Relaxed point defects in BaTiSe3 (Pnma)

Each is one defect in a periodic cell, named by the atoms that it adds and removes. Nearby atoms may have rearranged, and its site needn't be the most stable one. Unless it was free, the lattice is the bulk crystal's, which may come from another functional.

One Se vacancy (Ba12Se35Ti12, charge +2), loosely relaxed in r2SCAN+rVV10:
59
Lattice="8.9046 -3.8948 0 0 11.6845 0 0 3.8948 14.7011" pbc="T T T"
Se 5.996 0.957 0.019
Se 6.003 4.87 0.019
Se 5.992 8.779 0.011
Ti 1.371 0.981 0.879
Ti 1.371 4.86 0.883
Ti 1.393 8.755 0.88
Se 8.65 -0.973 1.51
Se 8.648 2.912 1.513
Se 8.646 6.813 1.51
Ba 5.01 -0.965 2.493
Ba 5.015 2.915 2.473
Ba 5.034 6.823 2.474
Se 2.471 0.98 3.089
Se 2.49 4.883 3.057
Se 2.48 8.736 3.067
Se 6.887 0.963 4.308
Se 6.923 4.857 4.285
Se 6.95 8.794 4.261
Ba 0.609 10.685 4.737
Ba 0.594 2.964 4.761
Ba 0.594 6.81 4.785
Se 4.193 2.939 5.906
Se 4.309 6.818 5.867
Se 4.196 10.71 5.907
Ti 5.924 4.869 6.438
Ti 5.949 8.683 6.426
Ti 5.95 0.941 6.531
Se 1.633 4.907 7.31
Se 1.649 8.748 7.314
Se 7.409 -0.993 7.389
Se 7.369 2.933 7.374
Se 7.462 6.827 7.356
Ti 2.943 6.826 8.228
Ti 3.32 3.278 8.276
Ti 3.37 10.389 8.292
Se 4.499 0.979 8.724
Se 4.811 5.034 8.932
Se 4.816 8.611 8.938
Ba 8.311 0.974 9.907
Ba 8.316 4.87 9.92
Ba 8.217 8.763 9.988
Se 1.969 2.878 10.23
Se 1.964 10.757 10.214
Se 1.977 6.818 10.431
Se 6.378 2.918 11.618
Se 6.35 10.736 11.638
Se 6.353 6.804 11.674
Ba 3.79 4.828 12.242
Ba 3.8 8.791 12.248
Ba 3.797 12.663 12.177
Se 0.199 4.86 13.203
Se 0.208 8.771 13.19
Se 0.193 12.658 13.19
Ti 7.436 2.916 13.807
Ti 7.484 6.803 13.832
Ti 7.447 10.7 13.819
Se 2.84 2.913 14.7
Se 2.841 6.806 14.684
Se 2.844 10.721 14.681

One Se vacancy (Ba12Se35Ti12, charge +1, atomic moments summing to 0.9 μB), loosely relaxed in r2SCAN+rVV10:
59
Lattice="8.9046 -3.8948 0 0 11.6845 0 0 3.8948 14.7011" pbc="T T T"
Se 5.994 0.957 0.025
Se 6.001 4.871 0.025
Se 5.99 8.778 0.016
Ti 1.38 0.996 0.881
Ti 1.378 4.877 0.886
Ti 1.408 8.772 0.883
Se 8.661 -0.971 1.512
Se 8.66 2.917 1.516
Se 8.658 6.817 1.511
Ba 5.021 -0.968 2.511
Ba 5.027 2.914 2.492
Ba 5.049 6.824 2.486
Se 2.476 0.984 3.093
Se 2.492 4.884 3.061
Se 2.488 8.735 3.068
Se 6.884 0.964 4.311
Se 6.935 4.857 4.292
Se 6.959 8.789 4.271
Ba 0.585 2.973 4.777
Ba 0.593 6.801 4.821
Ba 0.614 10.686 4.759
Se 4.299 6.812 5.844
Se 4.206 2.963 5.89
Se 4.213 10.679 5.889
Ti 5.928 8.679 6.441
Ti 5.909 4.867 6.452
Ti 5.935 0.929 6.556
Se 1.594 4.898 7.286
Se 1.599 8.752 7.285
Se 7.4 -0.994 7.4
Se 7.348 2.918 7.392
Se 7.461 6.832 7.36
Ti 3.27 3.325 8.248
Ti 3.016 6.833 8.223
Ti 3.288 10.321 8.263
Se 4.401 0.981 8.651
Se 4.834 5.015 8.933
Se 4.833 8.632 8.934
Ba 8.342 0.976 9.9
Ba 8.338 4.864 9.897
Ba 8.231 8.76 9.976
Se 1.971 2.887 10.255
Se 1.956 10.747 10.263
Se 1.978 6.827 10.433
Se 6.389 2.914 11.619
Se 6.364 10.736 11.638
Se 6.368 6.801 11.678
Ba 3.803 12.665 12.149
Ba 3.79 4.837 12.221
Ba 3.797 8.78 12.219
Se 0.198 4.86 13.214
Se 0.206 8.77 13.2
Se 0.193 12.66 13.199
Ti 7.435 2.917 13.808
Ti 7.489 6.803 13.834
Ti 7.45 10.7 13.818
Se 2.853 2.915 14.693
Se 2.854 6.807 14.686
Se 2.853 10.721 14.675

One Ba vacancy (Ba11Se36Ti12, charge -2), loosely relaxed in r2SCAN+rVV10:
59
Lattice="8.9046 -3.8948 0 0 11.6845 0 0 3.8948 14.7011" pbc="T T T"
Se 6.004 0.915 0.002
Se 6.011 4.888 0.023
Se 6.006 8.741 0.011
Ti 1.448 8.835 0.835
Ti 1.413 1.019 0.877
Ti 1.436 4.948 0.857
Se 8.702 -0.985 1.515
Se 8.644 2.891 1.514
Se 8.679 6.823 1.51
Ba 5.066 -1.007 2.504
Ba 5.072 2.897 2.463
Ba 5.054 6.807 2.508
Se 2.523 0.958 3.065
Se 2.514 4.844 3.066
Se 2.491 8.743 3.07
Se 6.94 0.955 4.285
Se 6.943 4.846 4.294
Se 6.957 8.737 4.305
Ba 0.609 2.911 4.809
Ba 0.601 6.786 4.813
Ba 0.615 10.688 4.815
Se 4.228 2.928 5.821
Se 4.214 10.706 5.829
Se 4.248 6.821 5.853
Ti 5.825 1.073 6.475
Ti 5.877 4.936 6.494
Ti 5.837 8.869 6.473
Se 1.564 4.867 7.307
Se 1.552 8.724 7.326
Se 1.541 12.639 7.286
Se 7.34 -0.973 7.376
Se 7.343 2.913 7.392
Se 7.349 6.782 7.392
Ti 3 6.844 8.224
Ti 3.019 2.919 8.261
Ti 3.01 10.781 8.262
Se 4.654 0.964 8.819
Se 4.648 4.837 8.848
Se 4.647 8.771 8.845
Ba 8.389 0.932 9.863
Ba 8.34 4.868 9.914
Ba 8.238 8.742 9.876
Se 1.955 2.794 10.387
Se 1.939 10.784 10.383
Se 2.031 6.802 10.456
Se 6.499 2.831 11.607
Se 6.454 10.784 11.616
Se 6.347 6.788 11.661
Ba 3.881 4.649 12.174
Ba 3.868 8.944 12.18
Se 0.239 4.844 13.202
Se 0.217 8.771 13.208
Se 0.189 12.651 13.191
Ti 7.432 2.901 13.815
Ti 7.538 6.885 13.802
Ti 7.44 10.768 13.794
Se 2.888 6.795 14.613
Se 2.866 2.879 14.687
Se 2.864 10.741 14.691

One Ba vacancy (Ba11Se36Ti12, charge -1, atomic moments summing to 0.7 μB), loosely relaxed in r2SCAN+rVV10:
59
Lattice="8.9046 -3.8948 0 0 11.6845 0 0 3.8948 14.7011" pbc="T T T"
Se 6.036 0.938 0.035
Se 6.03 4.881 0.04
Se 6.053 8.753 0.052
Ti 1.428 4.855 0.847
Ti 1.441 8.734 0.838
Ti 1.424 0.899 0.861
Se 8.718 -1.006 1.496
Se 8.668 2.888 1.504
Se 8.691 6.798 1.509
Ba 5.053 -1.012 2.527
Ba 5.064 2.906 2.504
Ba 5.048 6.821 2.53
Se 2.5 0.959 3.052
Se 2.491 4.846 3.05
Se 2.464 8.741 3.068
Se 6.933 0.955 4.278
Se 6.938 4.851 4.288
Se 6.954 8.743 4.296
Ba 0.592 2.911 4.834
Ba 0.583 6.795 4.834
Ba 0.601 10.693 4.842
Se 4.222 2.925 5.821
Se 4.24 6.817 5.85
Se 4.207 10.697 5.825
Ti 5.815 1.045 6.475
Ti 5.871 4.918 6.496
Ti 5.833 8.841 6.469
Se 1.576 4.867 7.309
Se 1.562 8.729 7.325
Se 1.54 12.645 7.292
Se 7.326 -0.971 7.373
Se 7.327 2.912 7.386
Se 7.332 6.788 7.391
Ti 3.003 6.869 8.225
Ti 3.024 2.931 8.263
Ti 3.01 10.802 8.262
Se 4.659 0.97 8.824
Se 4.65 4.844 8.846
Se 4.653 8.783 8.842
Ba 8.399 0.945 9.841
Ba 8.346 4.875 9.897
Ba 8.248 8.743 9.861
Se 1.953 2.798 10.388
Se 1.934 10.799 10.385
Se 2.029 6.81 10.457
Se 6.497 2.823 11.63
Se 6.464 10.808 11.639
Se 6.358 6.801 11.664
Ba 3.881 4.651 12.149
Ba 3.872 8.96 12.144
Se 0.244 4.869 13.195
Se 0.212 8.792 13.198
Se 0.191 12.673 13.189
Ti 7.472 2.962 13.806
Ti 7.523 6.921 13.803
Ti 7.476 10.797 13.795
Se 2.874 6.805 14.607
Se 2.851 2.864 14.666
Se 2.854 10.739 14.672

One Ti vacancy (Ba12Se36Ti11, charge -4), relaxed in r2SCAN+rVV10:
59
Lattice="8.9046 -3.8948 0 0 11.6845 0 0 3.8948 14.7011" pbc="T T T"
Se 5.967 1.026 0.01
Se 5.994 4.857 0
Se 6.116 8.759 0.035
Ti 1.431 4.756 0.79
Ti 1.493 8.839 0.792
Se 8.698 2.935 1.448
Se 8.584 -0.778 1.515
Se 8.622 6.649 1.501
Ba 5.078 6.816 2.428
Ba 4.987 -0.949 2.453
Ba 4.947 2.919 2.508
Se 2.494 4.929 3.059
Se 2.522 8.73 3.071
Se 2.605 0.965 3.257
Se 6.92 0.986 4.304
Se 6.907 4.86 4.31
Se 6.926 8.776 4.278
Ba 0.664 2.903 4.709
Ba 0.641 10.734 4.704
Ba 0.578 6.828 4.763
Se 4.247 6.825 5.849
Se 4.253 2.926 5.883
Se 4.264 10.726 5.863
Ti 5.915 0.994 6.497
Ti 5.84 4.896 6.479
Ti 5.861 8.797 6.465
Se 1.532 4.866 7.296
Se 1.531 8.767 7.286
Se 1.53 12.658 7.307
Se 7.371 -0.964 7.394
Se 7.36 2.925 7.408
Se 7.354 6.827 7.383
Ti 3.015 2.862 8.211
Ti 3.025 6.75 8.225
Ti 3.004 10.656 8.19
Se 4.639 0.962 8.85
Se 4.637 8.749 8.84
Se 4.633 4.872 8.875
Ba 8.242 4.863 9.909
Ba 8.259 8.769 9.921
Ba 8.243 0.98 9.969
Se 1.957 2.92 10.403
Se 1.944 6.827 10.394
Se 1.942 10.707 10.384
Se 6.365 6.801 11.629
Se 6.376 2.963 11.697
Se 6.426 10.69 11.684
Ba 3.863 8.784 12.181
Ba 3.907 12.621 12.198
Ba 3.748 4.871 12.341
Se 0.274 4.887 13.165
Se 0.199 8.774 13.156
Se 0.214 12.65 13.151
Ti 7.667 2.855 13.895
Ti 7.386 6.827 13.949
Ti 7.701 10.751 13.927
Se 2.947 2.736 14.62
Se 2.913 6.982 14.626
Se 2.876 10.707 14.651

One Ti vacancy (Ba12Se36Ti11, charge -2), loosely relaxed in r2SCAN+rVV10:
59
Lattice="8.9046 -3.8948 0 0 11.6845 0 0 3.8948 14.7011" pbc="T T T"
Se 6.043 0.871 0.117
Se 5.537 4.428 0.065
Se 6.169 8.868 0.063
Ti 1.445 8.849 0.787
Ti 1.415 5.041 0.919
Se 0.115 3.021 1.31
Se 8.399 6.519 1.424
Se 8.625 2.912 1.488
Ba 5.103 6.798 2.407
Ba 4.835 -0.996 2.542
Ba 4.991 2.809 2.76
Se 2.533 4.965 3.089
Se 2.423 8.691 3.053
Se 2.513 0.969 3.179
Se 6.92 8.789 4.247
Se 6.965 0.873 4.311
Se 6.906 4.871 4.329
Ba 0.682 2.9 4.728
Ba 0.604 10.732 4.704
Ba 0.547 6.81 4.84
Se 4.243 2.911 5.923
Se 4.235 6.823 5.852
Se 4.245 10.718 5.865
Ti 5.881 8.775 6.443
Ti 5.912 0.953 6.495
Ti 5.83 4.882 6.49
Se 1.553 4.845 7.31
Se 1.544 8.768 7.291
Se 1.526 12.661 7.317
Se 7.366 -0.986 7.388
Se 7.341 2.917 7.4
Se 7.342 6.84 7.379
Ti 2.995 2.832 8.244
Ti 3.057 6.718 8.227
Ti 2.986 10.648 8.176
Se 4.647 8.75 8.821
Se 4.649 0.947 8.853
Se 4.64 4.858 8.89
Ba 8.284 4.883 9.849
Ba 8.258 0.966 9.921
Ba 8.238 8.775 9.91
Se 1.946 2.903 10.439
Se 1.943 6.814 10.396
Se 1.918 10.779 10.373
Se 6.343 6.773 11.647
Se 6.438 2.987 11.656
Se 6.451 10.708 11.756
Ba 3.829 8.847 11.992
Ba 3.95 12.67 12.172
Ba 3.781 4.867 12.333
Se 0.397 4.989 13.146
Se 0.278 8.797 13.12
Se 8.899 8.718 13.246
Ti 7.509 6.668 13.806
Ti 7.789 11.093 13.83
Ti 7.568 3.031 13.896
Se 2.848 2.746 14.614
Se 2.877 10.793 14.58
Se 3.327 7.212 14.677

One Ti vacancy (Ba12Se36Ti11, charge -3, atomic moments summing to 0.7 μB), loosely relaxed in r2SCAN+rVV10:
59
Lattice="8.9046 -3.8948 0 0 11.6845 0 0 3.8948 14.7011" pbc="T T T"
Se 6.009 4.815 0.033
Se 6.095 8.775 0.045
Se 6.017 0.975 0.056
Ti 1.442 4.781 0.831
Ti 1.475 8.849 0.796
Se 8.705 2.909 1.437
Se 8.675 -0.825 1.477
Se 8.585 6.621 1.491
Ba 5.08 6.802 2.439
Ba 4.946 -0.947 2.499
Ba 4.933 2.885 2.537
Se 2.511 4.926 3.088
Se 2.505 8.713 3.063
Se 2.549 0.957 3.2
Se 6.916 0.972 4.289
Se 6.898 4.843 4.302
Se 6.921 8.781 4.271
Ba 0.664 2.896 4.725
Ba 0.63 10.732 4.718
Ba 0.567 6.821 4.793
Se 4.234 6.825 5.843
Se 4.242 2.926 5.879
Se 4.254 10.718 5.859
Ti 5.902 0.988 6.48
Ti 5.839 4.897 6.476
Ti 5.864 8.788 6.459
Se 1.54 4.867 7.312
Se 1.542 8.76 7.291
Se 1.535 12.656 7.325
Se 7.357 -0.967 7.384
Se 7.341 2.924 7.408
Se 7.351 6.825 7.378
Ti 3.018 2.863 8.221
Ti 3.035 6.751 8.231
Ti 3.006 10.656 8.195
Se 4.644 0.961 8.848
Se 4.651 8.751 8.838
Se 4.646 4.865 8.881
Ba 8.252 4.877 9.889
Ba 8.26 8.765 9.903
Ba 8.255 0.976 9.966
Se 1.961 2.925 10.415
Se 1.947 6.823 10.401
Se 1.936 10.72 10.381
Se 6.364 6.799 11.641
Se 6.373 2.974 11.685
Se 6.437 10.699 11.68
Ba 3.876 8.802 12.15
Ba 3.907 12.626 12.174
Ba 3.757 4.884 12.34
Se 0.287 4.905 13.205
Se 0.214 8.78 13.157
Se 0.193 12.66 13.166
Ti 7.629 2.911 13.882
Ti 7.437 6.818 13.907
Ti 7.678 10.823 13.892
Se 2.933 2.751 14.611
Se 2.961 7.016 14.616
Se 2.854 10.736 14.623

One Ti vacancy (Ba12Se36Ti11, charge -1, atomic moments summing to 0.6 μB), loosely relaxed in r2SCAN+rVV10:
59
Lattice="8.9046 -3.8948 0 0 11.6845 0 0 3.8948 14.7011" pbc="T T T"
Se 6.08 0.847 0.126
Se 5.568 4.435 0.055
Se 6.187 8.853 0.075
Ti 1.444 8.845 0.807
Ti 1.451 5.072 0.947
Se 0.199 2.967 1.334
Se 8.405 6.504 1.435
Se 8.634 2.891 1.503
Ba 5.105 6.794 2.417
Ba 4.859 -0.997 2.515
Ba 5.033 2.831 2.739
Se 2.419 1.016 3.029
Se 2.549 4.965 3.115
Se 2.431 8.708 3.063
Se 6.909 8.799 4.244
Se 6.951 0.884 4.31
Se 6.906 4.87 4.33
Ba 0.566 10.729 4.719
Ba 0.636 2.927 4.767
Ba 0.553 6.826 4.836
Se 4.223 6.824 5.845
Se 4.206 10.742 5.834
Se 4.209 2.907 5.896
Ti 5.869 8.763 6.438
Ti 5.885 0.956 6.492
Ti 5.818 4.872 6.492
Se 1.54 4.862 7.318
Se 1.532 8.772 7.295
Se 1.519 12.671 7.311
Se 7.335 -0.981 7.374
Se 7.319 2.919 7.386
Se 7.322 6.841 7.37
Ti 3.031 6.752 8.22
Ti 2.967 10.677 8.183
Ti 2.993 2.863 8.259
Se 4.636 8.775 8.806
Se 4.637 0.957 8.854
Se 4.632 4.861 8.877
Ba 8.297 4.875 9.849
Ba 8.259 0.959 9.92
Ba 8.233 8.775 9.911
Se 1.944 2.9 10.442
Se 1.955 6.809 10.404
Se 1.913 10.781 10.378
Se 6.444 2.982 11.667
Se 6.358 6.752 11.651
Se 6.457 10.705 11.766
Ba 3.84 8.84 11.99
Ba 3.953 12.669 12.176
Ba 3.79 4.86 12.343
Se 0.406 4.973 13.147
Se 0.302 8.773 13.153
Se 0.007 12.593 13.256
Ti 7.52 6.648 13.797
Ti 7.799 11.071 13.831
Ti 7.582 2.989 13.873
Se 2.855 2.742 14.622
Se 2.899 10.787 14.598
Se 3.363 7.217 14.694

One interstitial Ba atom (Ba13Se36Ti12, charge +2), relaxed in r2SCAN+rVV10:
61
Lattice="8.9046 -3.8948 0 0 11.6845 0 0 3.8948 14.7011" pbc="T T T"
Se 3.689 2.196 0.007
Se 2.967 7.056 0.032
Se 6.438 0.629 0.121
Se 5.892 4.916 0.168
Se 6.048 8.759 0.211
Ti 1.751 0.903 0.508
Ti 1.235 5.576 0.683
Ti 1.252 9.047 0.918
Se 8.653 6.948 1.497
Se 8.488 3.188 1.551
Ba 8.165 -1.14 2.3
Ba 4.57 -0.858 2.64
Ba 5.025 2.899 2.701
Ba 4.852 6.797 2.66
Se 2.089 4.723 2.82
Se 2.096 1.161 2.962
Se 2.299 8.778 3.119
Se 6.87 4.875 4.329
Se 6.897 0.872 4.36
Se 6.771 8.759 4.383
Ba 0.512 6.776 4.848
Ba 0.467 10.742 4.877
Ba 0.737 2.924 5.368
Se 4.128 2.848 5.888
Se 4.098 6.725 5.888
Se 4.118 10.652 5.889
Ti 5.852 4.693 6.519
Ti 5.776 0.744 6.585
Ti 5.654 8.522 6.578
Se 7.269 2.872 7.399
Se 7.225 6.754 7.406
Se 1.483 8.713 7.358
Se 7.197 -1.059 7.475
Se 1.535 4.94 7.455
Se 1.517 12.532 7.46
Ti 3.133 2.852 8.319
Ti 2.928 6.811 8.345
Ti 2.924 10.58 8.252
Se 4.644 0.915 8.893
Se 4.624 4.845 8.857
Se 4.611 8.707 8.931
Ba 8.282 0.871 9.87
Ba 8.258 4.853 9.881
Ba 8.205 8.67 9.93
Se 1.898 2.801 10.39
Se 1.887 6.791 10.528
Se 1.961 10.671 10.455
Se 6.41 2.831 11.472
Se 6.274 10.611 11.649
Se 6.268 6.774 11.704
Ba 3.89 4.676 11.983
Ba 3.861 12.591 12.106
Ba 3.732 8.655 12.401
Se 0.35 9.511 12.985
Se 0.16 4.531 13.085
Se 0.15 12.77 13.197
Ti 7.378 2.564 13.625
Ti 7.46 6.973 13.797
Ti 7.336 10.566 13.819
Se 0.807 7.089 14.433
Se 2.956 2.732 14.563

One interstitial Ti atom (Ba12Se36Ti13, charge +4), relaxed in r2SCAN+rVV10:
61
Lattice="8.9046 -3.8948 0 0 11.6845 0 0 3.8948 14.7011" pbc="T T T"
Se 6.058 1.025 0.026
Se 6.056 4.823 0.059
Se 5.845 8.702 0.122
Ti 1.802 0.989 0.736
Ti 1.479 5.012 0.867
Ti 1.474 8.579 0.862
Ti 7.74 -2.936 1.509
Se 8.755 -0.781 1.496
Se 8.719 2.918 1.473
Se 8.768 6.606 1.504
Ba 4.882 -0.908 2.569
Ba 5.075 2.912 2.579
Ba 4.885 6.732 2.625
Se 2.428 1.024 3.049
Se 2.46 8.749 3.043
Se 2.418 4.807 3.052
Se 7.073 8.759 3.828
Se 6.943 0.934 4.25
Se 6.966 4.896 4.261
Ba 0.594 2.924 4.912
Ba 0.571 6.816 4.858
Ba 0.642 10.703 4.883
Se 4.22 2.92 5.821
Se 4.234 6.847 5.842
Se 4.228 10.663 5.827
Ti 5.875 0.987 6.419
Ti 5.874 4.871 6.421
Ti 5.676 8.751 6.814
Se 7.309 -1.022 7.305
Se 7.302 2.908 7.341
Se 1.591 4.875 7.316
Se 7.307 6.864 7.3
Se 1.582 8.748 7.335
Se 1.606 12.674 7.31
Ti 2.932 6.793 8.205
Ti 3 10.849 8.165
Ti 3.153 2.986 8.262
Se 4.696 0.987 8.84
Se 4.699 4.89 8.841
Se 4.655 8.766 8.947
Ba 8.319 0.969 9.792
Ba 8.296 4.844 9.778
Ba 8.371 8.768 9.814
Se 1.965 2.958 10.393
Se 1.956 6.816 10.427
Se 1.969 10.678 10.373
Se 6.444 6.839 11.571
Se 6.466 2.874 11.672
Se 6.444 10.735 11.656
Ba 3.821 12.668 12.045
Ba 3.915 4.863 12.084
Ba 3.878 8.756 12.14
Se 0.28 8.857 13.125
Se 0.292 12.587 13.138
Se 0.076 4.872 13.496
Ti 7.595 3.217 13.733
Ti 7.427 6.817 13.737
Ti 7.557 10.433 13.727
Se 2.918 2.899 14.603
Se 2.948 6.87 14.622
Se 2.964 10.695 14.625

One interstitial Ti atom (Ba12Se36Ti13, charge +2), relaxed in r2SCAN+rVV10:
61
Lattice="8.9046 -3.8948 0 0 11.6845 0 0 3.8948 14.7011" pbc="T T T"
Se 2.817 -1.011 -0.001
Se 6.031 0.933 0.11
Se 5.874 4.765 0.137
Se 5.996 8.878 0.057
Ti 1.815 8.55 0.785
Ti 1.452 1.155 0.864
Ti 1.482 4.705 0.872
Ti 7.823 4.915 1.436
Se 8.691 -0.96 1.535
Se 8.795 2.694 1.55
Se 8.534 7.195 1.585
Ba 5.025 -0.972 2.57
Ba 4.921 2.848 2.633
Ba 4.98 6.865 2.605
Se 2.431 0.919 3.073
Se 2.504 4.858 3.081
Se 2.464 8.769 3.097
Se 7.125 4.844 3.867
Se 6.959 0.97 4.311
Se 6.935 8.776 4.318
Ba 0.612 2.911 4.856
Ba 0.647 6.799 4.882
Ba 0.596 10.71 4.892
Se 4.257 2.953 5.884
Se 4.253 6.766 5.876
Se 4.233 10.717 5.876
Ti 5.887 0.979 6.464
Ti 5.889 8.785 6.477
Ti 5.707 4.858 6.85
Se 1.605 8.779 7.342
Se 7.333 -0.983 7.395
Se 7.333 2.958 7.351
Se 1.582 4.844 7.373
Se 7.336 6.775 7.36
Se 1.582 12.659 7.36
Ti 2.932 2.908 8.238
Ti 3.017 6.97 8.199
Ti 3.156 10.803 8.309
Se 4.703 0.997 8.889
Se 4.698 8.784 8.885
Se 4.666 4.868 8.985
Ba 8.289 0.95 9.865
Ba 8.381 4.865 9.889
Ba 8.311 8.755 9.884
Se 1.996 6.767 10.403
Se 1.977 10.746 10.443
Se 1.965 2.916 10.463
Se 6.449 2.946 11.619
Se 6.464 6.805 11.702
Se 6.472 10.661 11.741
Ba 3.864 8.732 12.096
Ba 3.938 12.662 12.155
Ba 3.873 4.826 12.25
Se 0.319 4.992 13.146
Se 0.336 8.712 13.172
Se 0.068 12.686 13.63
Ti 7.48 2.917 13.814
Ti 7.557 6.486 13.823
Ti 7.586 11.08 13.85
Se 2.976 6.798 14.642
Se 3.059 10.601 14.614

One interstitial Ti atom (Ba12Se36Ti13, charge +3, atomic moments summing to 0.9 μB), loosely relaxed in r2SCAN+rVV10:
61
Lattice="8.9046 -3.8948 0 0 11.6845 0 0 3.8948 14.7011" pbc="T T T"
Se 6.028 0.913 0.12
Se 6.035 8.838 0.074
Se 5.814 4.765 0.152
Ti 1.836 8.72 0.799
Ti 1.461 1.105 0.889
Ti 1.458 4.663 0.885
Ti 7.766 4.857 1.419
Se 8.71 -0.982 1.536
Se 8.765 2.678 1.559
Se 8.675 7.079 1.567
Ba 5.066 -0.98 2.604
Ba 4.937 6.873 2.603
Ba 4.909 2.835 2.655
Se 2.427 0.908 3.081
Se 2.484 4.857 3.068
Se 2.462 8.795 3.107
Se 7.12 4.848 3.819
Se 6.973 0.983 4.31
Se 6.948 8.746 4.302
Ba 0.603 2.914 4.884
Ba 0.649 6.808 4.901
Ba 0.588 10.704 4.924
Se 4.249 2.953 5.882
Se 4.246 6.766 5.87
Se 4.233 10.716 5.868
Ti 5.885 0.985 6.463
Ti 5.885 8.79 6.465
Ti 5.696 4.86 6.86
Se 7.327 2.968 7.343
Se 1.608 8.783 7.348
Se 7.323 -0.982 7.387
Se 1.585 4.847 7.378
Se 7.324 6.769 7.351
Se 1.59 12.659 7.359
Ti 2.933 2.904 8.245
Ti 3.015 6.969 8.204
Ti 3.154 10.792 8.312
Se 4.707 0.996 8.882
Se 4.702 8.783 8.883
Se 4.661 4.871 8.989
Ba 8.297 0.95 9.848
Ba 8.378 4.874 9.88
Ba 8.313 8.756 9.855
Se 1.991 6.782 10.407
Se 1.977 10.754 10.443
Se 1.97 2.915 10.469
Se 6.457 2.951 11.618
Se 6.461 6.83 11.71
Se 6.489 10.657 11.737
Ba 3.843 8.761 12.095
Ba 3.958 12.657 12.136
Ba 3.891 4.851 12.203
Se 0.331 4.973 13.153
Se 0.343 8.69 13.175
Se 0.049 12.67 13.639
Ti 7.474 2.94 13.803
Ti 7.551 6.474 13.813
Ti 7.603 11.089 13.822
Se 2.952 10.68 14.637
Se 2.922 2.94 14.672
Se 2.96 6.786 14.664

Se in place of one Ba atom (Ba11Se37Ti12, charge +2), loosely relaxed in r2SCAN+rVV10:
60
Lattice="8.9046 -3.8948 0 0 11.6845 0 0 3.8948 14.7011" pbc="T T T"
Se 5.99 0.842 0.045
Se 5.969 8.852 0.017
Ti 1.491 4.756 0.936
Ti 1.5 8.682 0.936
Ti 1.398 0.895 0.968
Se 8.727 -0.987 1.503
Se 8.682 2.799 1.488
Se 8.67 6.906 1.54
Ba 5.141 2.938 2.446
Ba 5.128 6.81 2.478
Ba 5.037 -1.001 2.551
Se 2.577 0.99 3.084
Se 2.578 4.878 3.093
Se 2.497 8.715 3.135
Se 6.936 0.973 4.286
Se 6.982 4.861 4.307
Se 6.949 8.757 4.31
Ba 0.607 2.944 4.788
Ba 0.623 10.726 4.817
Ba 0.627 6.774 4.892
Se 4.288 2.922 5.74
Se 4.27 10.684 5.776
Se 4.229 6.806 5.853
Ti 5.984 0.939 6.522
Ti 5.887 4.896 6.471
Ti 5.864 8.648 6.477
Se 1.612 12.67 7.319
Se 7.358 -0.972 7.364
Se 7.353 2.917 7.383
Se 1.659 4.828 7.421
Se 7.353 6.795 7.383
Se 1.604 8.827 7.464
Ti 3.248 2.915 7.946
Ti 3.207 10.836 7.968
Ti 3.105 6.87 8.329
Se 4.701 0.987 8.87
Se 4.713 4.843 8.881
Se 4.727 8.815 8.872
Ba 8.306 0.994 9.876
Ba 8.209 4.84 9.929
Ba 8.09 8.758 9.905
Se 1.914 2.842 10.328
Se 1.899 10.756 10.337
Se 2.019 6.824 10.48
Se 6.379 2.812 11.629
Se 6.39 10.901 11.628
Se 6.36 6.742 11.704
Se 2.31 12.642 11.753
Ba 3.855 4.686 12.231
Ba 3.945 8.929 12.21
Se 0.306 4.932 13.186
Se 0.287 8.663 13.151
Se 8.782 8.778 13.473
Ti 7.465 2.851 13.723
Ti 7.51 6.394 13.832
Ti 7.418 11.061 13.771
Se 2.955 6.852 14.638
Se 6.37 8.777 14.584
Se 2.782 2.836 14.668
Se 2.829 10.753 14.65

Se in place of one Ba atom (Ba11Se37Ti12, charge -2), relaxed in r2SCAN+rVV10:
60
Lattice="8.9046 -3.8948 0 0 11.6845 0 0 3.8948 14.7011" pbc="T T T"
Se 2.823 -1.051 0
Se 5.992 0.922 0.019
Se 6.004 4.918 0.065
Se 2.854 6.822 0.144
Ti 1.334 0.944 0.906
Ti 1.479 4.887 0.853
Ti 1.426 8.786 0.904
Se 8.666 -1.012 1.527
Se 8.631 2.893 1.528
Se 8.654 6.821 1.557
Ba 5.069 -1.001 2.45
Ba 5.076 2.924 2.461
Ba 5.071 6.819 2.554
Se 2.539 0.969 3.058
Se 2.514 4.859 3.103
Se 2.502 8.757 3.13
Se 6.929 0.96 4.28
Se 6.959 4.878 4.33
Se 6.958 8.766 4.305
Ba 0.616 2.933 4.778
Ba 0.594 6.821 4.817
Ba 0.625 10.72 4.824
Se 4.288 10.719 5.715
Se 4.259 2.944 5.789
Se 4.261 6.839 5.864
Ti 5.919 1.071 6.502
Ti 5.749 4.884 6.46
Ti 5.995 8.728 6.546
Se 1.582 12.692 7.237
Se 1.576 4.915 7.288
Se 7.377 -0.954 7.367
Se 7.338 2.922 7.404
Se 7.376 6.813 7.413
Se 1.556 8.788 7.401
Ti 3.308 10.774 7.949
Ti 3.003 2.883 8.198
Ti 2.993 6.802 8.24
Se 4.683 0.974 8.849
Se 4.674 4.857 8.85
Se 4.704 8.782 8.828
Ba 8.376 0.979 9.886
Ba 8.276 8.759 9.906
Ba 8.249 4.846 9.99
Se 1.973 10.709 10.176
Se 1.954 2.882 10.306
Se 2.029 6.817 10.456
Se 6.44 2.813 11.635
Se 6.486 10.771 11.62
Se 6.357 6.809 11.695
Se 3.054 11.94 11.844
Ba 3.859 4.648 12.212
Ba 3.87 8.912 12.241
Se 0.235 4.864 13.221
Se 0.211 8.787 13.223
Se 0.191 12.679 13.226
Ti 7.413 2.924 13.825
Ti 7.576 6.945 13.835
Ti 7.422 10.774 13.803
Se 2.866 6.807 14.659
Se 5.955 12.632 14.692
